Relaxed crystal structures

FeZrTaO6 (P42nm), relaxed in r2SCAN+U:
{"group": "P4_2nm", "cell": {"a": 4.749, "c": 9.354}, "sites": [["Fe", "2a", 0, 0, 0], ["Zr", "2a", 0, 0, 0.3316], ["Ta", "2a", 0, 0, 0.666], ["O", "4c", 0.1964, 0.1964, 0.5092], ["O", "4c", 0.2026, 0.2026, 0.1631], ["O", "4c", 0.1894, 0.1894, 0.8307]]}

FeZrSbO6 (P42nm), relaxed in r2SCAN+U:
{"group": "P4_2nm", "cell": {"a": 4.734, "c": 9.414}, "sites": [["Fe", "2a", 0, 0, 0], ["Zr", "2a", 0, 0, 0.3308], ["Sb", "2a", 0, 0, 0.6662], ["O", "4c", 0.1961, 0.1961, 0.5075], ["O", "4c", 0.2023, 0.2023, 0.1634], ["O", "4c", 0.1878, 0.1878, 0.8292]]}

FeZrNbO6 (P42nm), relaxed in r2SCAN+U:
{"group": "P4_2nm", "cell": {"a": 4.75, "c": 9.35}, "sites": [["Fe", "2a", 0, 0, 0], ["Zr", "2a", 0, 0, 0.3316], ["Nb", "2a", 0, 0, 0.6658], ["O", "4c", 0.1963, 0.1963, 0.5096], ["O", "4c", 0.2021, 0.2021, 0.1632], ["O", "4c", 0.1894, 0.1894, 0.8317]]}
